Relaxed structures from a DFT study of Zn on Al's site at the I2 stacking fault on (0001) in AlN (P63mc)

They can include metastable forms and reference structures, such as a clean host or a free molecule. Learned potentials proposed many of the starting structures, and made any amorphous part.

A guest at one site (Al119N120Zn, charge -1), relaxed in r2SCAN:
240
Lattice="9.3213 -5.3817 0 0 10.7633 0 -1.5536 -0.8969 24.9637" pbc="T T T"
N 4.661 -2.694 1.874
N 7.764 -2.689 1.874
N 0 0 1.875
N 3.107 -0.018 1.892
N 6.213 0 1.875
N 1.538 2.7 1.892
N 4.676 2.7 1.892
N 7.77 2.692 1.874
N -0.003 5.384 1.874
N 3.107 5.381 1.875
N 6.216 5.384 1.874
N 1.553 8.069 1.874
Al 3.107 1.794 2.432
Al 6.214 -3.588 2.459
Al 1.552 -0.9 2.463
Al 4.661 -0.9 2.463
Al 7.766 -0.896 2.459
Al -0.004 1.795 2.463
Al 6.217 1.795 2.463
Al 1.551 4.487 2.463
Al 4.663 4.487 2.463
Al 7.768 4.485 2.459
Al 0 7.176 2.459
Al 3.107 7.175 2.459
N 6.214 -3.588 4.362
N 1.55 -0.899 4.365
N 4.664 -0.899 4.365
N 7.768 -0.897 4.361
N -0.004 1.792 4.365
N 3.107 1.794 4.351
N 6.217 1.792 4.365
N 1.553 4.489 4.365
N 4.66 4.489 4.365
N 7.766 4.484 4.361
N 0 7.176 4.362
N 3.107 7.177 4.361
Al 4.66 -2.691 4.949
Al 7.767 -2.691 4.949
Al -0.002 -0.001 4.95
Al 3.107 0.002 4.94
Al 6.215 -0.001 4.95
Al 1.555 2.69 4.94
Al 4.658 2.69 4.94
Al 7.768 2.691 4.949
Al -0.001 5.382 4.949
Al 3.107 5.383 4.95
Al 6.214 5.382 4.949
Al 1.553 8.072 4.949
N 4.66 -2.691 6.849
N 7.767 -2.69 6.849
N -0.001 0 6.849
N 3.107 0 6.844
N 6.214 0 6.849
N 1.553 2.691 6.844
N 4.66 2.691 6.844
N 7.768 2.691 6.849
N -0.001 5.382 6.849
N 3.107 5.382 6.849
N 6.214 5.382 6.849
N 1.553 8.072 6.849
Al 6.214 -3.588 7.439
Al 1.554 -0.896 7.436
Al 4.659 -0.896 7.436
Al 7.767 -0.897 7.439
Al 0 1.795 7.436
Al 3.107 1.794 7.434
Al 6.213 1.795 7.436
Al 1.553 4.484 7.436
Al 4.66 4.484 7.436
Al 7.767 4.485 7.439
Al -0.001 7.176 7.439
Al 3.107 7.176 7.439
N 6.214 -3.588 9.336
N 1.553 -0.897 9.335
N 4.66 -0.897 9.335
N 7.767 -0.897 9.336
N 0 1.794 9.335
N 3.107 1.794 9.333
N 6.213 1.794 9.335
N 1.553 4.485 9.335
N 4.66 4.485 9.335
N 7.767 4.485 9.336
N -0.001 7.176 9.336
N 3.107 7.176 9.336
Al 4.66 -2.69 9.93
Al 7.768 -2.691 9.93
Al 0 0 9.93
Al 3.107 0 9.929
Al 6.213 0 9.93
Al 1.553 2.691 9.929
Al 4.66 2.691 9.929
Al 7.767 2.691 9.93
Al 0 5.382 9.93
Al 3.107 5.381 9.93
Al 6.213 5.382 9.93
Al 1.553 8.073 9.93
N 4.66 -2.69 11.837
N 7.768 -2.691 11.837
N -0.001 0 11.837
N 3.107 0 11.837
N 6.214 0 11.837
N 1.553 2.691 11.837
N 4.66 2.691 11.836
N 7.767 2.691 11.837
N 0 5.382 11.837
N 3.107 5.382 11.837
N 6.213 5.382 11.837
N 1.553 8.073 11.837
Al 7.767 -4.485 12.448
Al 3.107 -1.794 12.448
Al 6.214 -1.794 12.448
Al 1.553 0.897 12.448
Al 4.66 0.897 12.448
Al 7.767 0.897 12.448
Al 0 3.588 12.448
Al 3.107 3.588 12.448
Al 6.213 3.588 12.448
Al 1.553 6.279 12.448
Al 4.66 6.279 12.448
Al -0.001 8.97 12.448
N 7.767 -4.485 14.351
N 3.107 -1.794 14.351
N 6.214 -1.794 14.35
N 1.553 0.897 14.35
N 4.66 0.897 14.351
N 7.767 0.897 14.351
N -0.001 3.588 14.351
N 3.107 3.588 14.351
N 6.213 3.588 14.35
N 1.553 6.279 14.35
N 4.66 6.279 14.351
N -0.001 8.969 14.351
Al 6.213 -3.587 14.966
Al 1.553 -0.896 14.966
Al 4.661 -0.897 14.965
Al 7.767 -0.897 14.966
Al 0 1.794 14.966
Al 3.106 1.794 14.966
Al 6.214 1.794 14.966
Al 1.553 4.486 14.965
Al 4.661 4.485 14.966
Al 7.766 4.484 14.965
Al 0 7.175 14.966
Al 3.106 7.175 14.966
N 6.213 -3.587 16.854
N 1.553 -0.897 16.854
N 4.662 -0.898 16.852
N 7.766 -0.896 16.854
N -0.001 1.794 16.854
N 3.107 1.794 16.854
N 6.215 1.795 16.854
N 1.553 4.487 16.852
N 4.661 4.485 16.854
N 7.765 4.484 16.852
N 0 7.174 16.854
N 3.106 7.174 16.854
Al 7.767 -4.485 17.46
Al 3.108 -1.794 17.46
Al 6.214 -1.794 17.464
Al 1.553 0.897 17.468
Al 4.661 0.896 17.46
Al 7.767 0.897 17.463
Al 0 3.589 17.46
Al 3.106 3.589 17.46
Al 6.213 3.588 17.464
Al 1.553 6.279 17.464
Al 4.66 6.279 17.463
Al -0.002 8.97 17.46
N 7.762 -4.489 19.342
N 3.113 -1.796 19.342
N 4.666 0.893 19.342
N 0 3.595 19.342
N 3.106 3.595 19.342
N -0.007 8.967 19.342
N 6.216 -1.795 19.354
N 1.553 0.897 19.351
N 7.767 0.897 19.351
N 6.211 3.587 19.354
N 1.553 6.281 19.354
N 4.66 6.279 19.351
Al 6.216 -3.59 19.96
Al 1.553 -0.901 19.967
Al 4.658 -0.896 19.957
Al 7.77 -0.897 19.96
Al -0.004 1.796 19.967
Al 3.11 1.796 19.967
Al 6.212 1.792 19.96
Al 1.553 4.483 19.957
Al 4.657 4.484 19.96
Al 7.769 4.486 19.957
Al -0.002 7.179 19.96
Al 3.108 7.179 19.96
N 1.553 -1.01 21.815
N -0.099 1.851 21.815
N 3.205 1.851 21.815
N 6.198 -3.586 21.853
N 4.661 -0.897 21.851
N 7.758 -0.884 21.853
N 6.229 1.795 21.853
N 1.553 4.486 21.851
N 4.669 4.498 21.853
N 7.766 4.485 21.851
N -0.007 7.162 21.853
N 3.113 7.162 21.853
Al 7.769 -4.476 22.443
Al 3.098 -1.796 22.443
Al 6.213 -1.793 22.443
Al 4.658 0.906 22.443
Al 7.767 0.897 22.449
Al -0.007 3.582 22.443
Al 3.113 3.582 22.443
Al 6.215 3.589 22.443
Al 1.553 6.278 22.443
Al 4.66 6.279 22.449
Al 0.008 8.967 22.443
Zn 1.553 0.897 22.468
N 7.763 -4.484 24.35
N 3.108 -1.797 24.35
N 6.213 -1.793 24.347
N 4.664 0.898 24.35
N -0.003 3.591 24.35
N 3.109 3.591 24.35
N 6.215 3.589 24.347
N 1.553 6.278 24.347
N -0.002 8.966 24.35
N 7.767 0.897 24.351
N 4.66 6.279 24.351
N 1.553 0.897 24.494
Al 6.215 -3.587 24.934
Al -1.55 -0.894 24.932
Al 1.553 -0.893 24.944
Al 4.656 -0.894 24.932
Al 7.768 -0.898 24.934
Al 0.003 1.792 24.944
Al 3.103 1.792 24.944
Al 6.213 1.794 24.934
Al 1.553 4.48 24.932
Al 4.66 4.484 24.934
Al 0 7.176 24.934
Al 3.106 7.176 24.934

A guest at one site (Al119N120Zn, charge -1), relaxed in r2SCAN:
240
Lattice="9.3213 -5.3817 0 0 10.7633 0 -1.5536 -0.8969 24.9637" pbc="T T T"
N 4.662 -2.691 1.874
N 7.767 -2.687 1.877
N 3.111 -0.001 1.877
N 6.214 0 1.878
N 1.555 2.695 1.877
N 4.66 2.69 1.874
N 7.765 2.688 1.877
N 0 5.383 1.874
N 3.107 5.382 1.878
N 6.21 5.381 1.877
N 1.556 8.07 1.877
N 0 0 2.021
Al 6.219 -3.59 2.46
Al 1.55 -0.895 2.472
Al 4.66 -0.897 2.462
Al 7.768 -0.898 2.462
Al 0 1.79 2.472
Al 3.103 1.792 2.46
Al 6.215 1.795 2.462
Al 1.553 4.484 2.462
Al 4.662 4.485 2.462
Al 7.771 4.487 2.472
Al 0 7.18 2.46
Al 3.107 7.176 2.462
N 6.215 -3.588 4.366
N 1.569 -0.906 4.384
N 4.664 -0.898 4.365
N 7.767 -0.894 4.365
N 0 1.812 4.383
N 3.107 1.794 4.366
N 6.212 1.792 4.365
N 1.554 4.488 4.365
N 4.658 4.483 4.365
N 7.752 4.476 4.384
N 0 7.176 4.366
N 3.11 7.173 4.365
Al 4.662 -2.691 4.95
Al 0 0 4.923
Al 6.214 0 4.95
Al 4.66 2.69 4.95
Al 0 5.383 4.95
Al 3.107 5.382 4.95
Al 7.767 -2.688 4.954
Al 3.111 -0.001 4.954
Al 1.554 2.694 4.954
Al 7.765 2.688 4.954
Al 6.211 5.381 4.954
Al 1.556 8.07 4.954
N 0 0 6.842
N 4.66 -2.69 6.852
N 7.764 -2.689 6.856
N 3.111 0.002 6.856
N 6.214 0 6.852
N 1.557 2.693 6.856
N 4.662 2.691 6.852
N 7.768 2.687 6.856
N 0 5.381 6.852
N 3.107 5.382 6.852
N 6.211 5.383 6.856
N 1.554 8.068 6.856
Al 6.213 -3.587 7.441
Al 1.552 -0.896 7.431
Al 4.661 -0.897 7.44
Al 7.768 -0.896 7.44
Al 0 1.792 7.431
Al 3.108 1.795 7.441
Al 6.214 1.793 7.44
Al 1.554 4.485 7.44
Al 4.66 4.485 7.44
Al 7.77 4.486 7.431
Al 0 7.174 7.441
Al 3.108 7.175 7.44
N 6.214 -3.588 9.34
N 1.553 -0.897 9.335
N 4.661 -0.898 9.34
N 7.768 -0.896 9.34
N 0 1.794 9.335
N 3.108 1.794 9.34
N 6.213 1.794 9.34
N 1.554 4.486 9.34
N 4.66 4.484 9.34
N 7.768 4.485 9.335
N 0 7.175 9.34
N 3.108 7.175 9.34
Al 4.661 -2.691 9.931
Al 7.769 -2.691 9.927
Al 0 0 9.925
Al 3.106 -0.001 9.927
Al 6.214 0 9.93
Al 1.553 2.69 9.927
Al 4.66 2.691 9.931
Al 7.768 2.692 9.927
Al 0 5.382 9.931
Al 3.107 5.382 9.93
Al 6.215 5.381 9.927
Al 1.554 8.073 9.927
N 4.661 -2.691 11.84
N 7.768 -2.691 11.838
N 0 0 11.837
N 3.107 0 11.838
N 6.214 0 11.84
N 1.553 2.691 11.838
N 4.661 2.691 11.84
N 7.768 2.691 11.838
N 0 5.382 11.84
N 3.107 5.382 11.84
N 6.215 5.381 11.838
N 1.554 8.073 11.838
Al 7.768 -4.485 12.445
Al 3.107 -1.794 12.446
Al 6.215 -1.794 12.446
Al 1.553 0.897 12.445
Al 4.66 0.897 12.446
Al 7.768 0.898 12.446
Al 0 3.588 12.446
Al 3.107 3.588 12.446
Al 6.214 3.588 12.446
Al 1.554 6.279 12.446
Al 4.661 6.278 12.446
Al 0 8.97 12.445
N 7.768 -4.484 14.351
N 3.107 -1.794 14.352
N 6.215 -1.794 14.352
N 1.554 0.897 14.352
N 4.661 0.897 14.352
N 7.768 0.898 14.352
N 0 3.588 14.352
N 3.107 3.588 14.352
N 6.214 3.588 14.352
N 1.554 6.279 14.352
N 4.661 6.279 14.352
N 0 8.97 14.351
Al 6.215 -3.588 14.963
Al 1.554 -0.897 14.962
Al 4.661 -0.897 14.963
Al 7.768 -0.897 14.962
Al 0 1.794 14.962
Al 3.107 1.794 14.962
Al 6.214 1.794 14.963
Al 1.554 4.485 14.962
Al 4.661 4.485 14.963
Al 7.768 4.485 14.962
Al 0 7.176 14.963
Al 3.107 7.176 14.962
N 6.214 -3.587 16.854
N 1.554 -0.897 16.853
N 4.661 -0.897 16.853
N 7.768 -0.897 16.853
N 0 1.794 16.853
N 3.108 1.794 16.852
N 6.214 1.794 16.854
N 1.554 4.485 16.853
N 4.661 4.485 16.854
N 7.768 4.485 16.852
N 0 7.176 16.854
N 3.107 7.176 16.853
Al 7.768 -4.485 17.457
Al 3.108 -1.794 17.457
Al 6.215 -1.793 17.457
Al 1.554 0.898 17.456
Al 4.66 0.897 17.457
Al 7.768 0.897 17.456
Al 0 3.589 17.457
Al 3.107 3.588 17.457
Al 6.215 3.588 17.457
Al 1.554 6.279 17.457
Al 4.66 6.279 17.456
Al 0 8.97 17.457
N 7.768 -4.484 19.345
N 3.108 -1.794 19.346
N 6.215 -1.792 19.346
N 1.555 0.898 19.343
N 4.659 0.897 19.346
N 7.768 0.895 19.343
N 0 3.589 19.346
N 3.106 3.587 19.346
N 6.214 3.588 19.345
N 1.555 6.278 19.346
N 4.659 6.28 19.343
N 0 8.97 19.345
Al 6.213 -3.587 19.952
Al 1.554 -0.896 19.952
Al 4.661 -0.897 19.955
Al 7.768 -0.897 19.956
Al 0.001 1.794 19.952
Al 3.107 1.794 19.956
Al 6.215 1.793 19.952
Al 1.554 4.485 19.955
Al 4.66 4.486 19.952
Al 7.768 4.485 19.96
Al 0 7.175 19.952
Al 3.107 7.176 19.956
N 6.208 -3.585 21.834
N 1.559 -0.892 21.834
N 4.661 -0.897 21.843
N 7.768 -0.899 21.846
N 0.007 1.797 21.834
N 3.11 1.795 21.846
N 6.215 1.787 21.834
N 1.554 4.485 21.843
N 4.655 4.489 21.834
N 7.768 4.485 21.843
N -0.001 7.169 21.834
N 3.105 7.177 21.846
Al 1.552 0.896 22.449
Al 7.768 0.899 22.449
Al 4.663 6.278 22.449
Al 7.768 -4.48 22.459
Al 3.105 -1.791 22.452
Al 6.213 -1.797 22.452
Al 4.664 0.898 22.452
Al 0.001 3.585 22.452
Al 3.109 3.59 22.452
Al 6.211 3.586 22.459
Al 1.551 6.279 22.452
Al 0.004 8.968 22.459
N 7.768 -4.371 24.306
N 3.123 -1.795 24.345
N 6.208 -1.78 24.345
N 1.554 0.897 24.343
N 4.652 0.884 24.345
N 7.768 0.896 24.343
N 6.116 3.531 24.306
N 0.007 3.602 24.345
N 3.092 3.587 24.345
N 1.563 6.266 24.345
N 4.66 6.279 24.343
N 0.099 8.913 24.306
Al 6.223 -3.585 24.934
Al 1.552 -0.906 24.934
Al 4.661 -0.897 24.941
Al 7.768 -0.896 24.935
Al -0.009 1.797 24.934
Al 3.106 1.793 24.935
Al 6.208 1.8 24.934
Al 1.554 4.485 24.941
Al 4.663 4.476 24.934
Al 0.007 7.182 24.934
Al 3.108 7.175 24.935
Zn -1.553 -0.897 24.959
